Relaxed surfaces of KNbO2 (P63/mmc)

Miller indices refer to the conventional cell with roughly a = 3.0 Å, c = 13.0 Å. A slab's termination, or an adsorbate's site, needn't be the most stable one. Unless it was free, the lattice is the bulk crystal's, which may come from another functional.

A (0001) slab (4 K, 4 Nb and 8 O atoms), relaxed in r2SCAN:
16
Lattice="2.995 0 0 0 5.1875 0 0 0 28.6929" pbc="T T F"
K 0 0.01 7.893
O 1.498 0.836 9.814
O 0 3.482 9.818
Nb 1.498 2.603 11.033
Nb 0 5.185 11.085
O 0 3.447 12.348
O 1.498 0.875 12.359
K 1.498 2.595 14.333
K 0 5.186 14.359
O 0 1.719 16.334
O 1.498 4.335 16.345
Nb 1.498 2.596 17.608
Nb 0 5.179 17.66
O 0 1.757 18.879
O 1.498 4.3 18.875
K 1.498 2.584 20.8

A (0001) slab (2 K, 2 Nb and 4 O atoms), relaxed in r2SCAN with the first 3 atoms held:
8
Lattice="2.995 0 0 -1.4975 2.5938 0 0 0 26.7041" pbc="T T F"
Nb 0 0 11.063
O 1.498 0.865 12.358
K 0 0 14.346
K 0 0 7.82
O 1.498 0.865 9.754
O 0 1.729 16.29
Nb 0 0 17.621
O 0 1.729 18.741
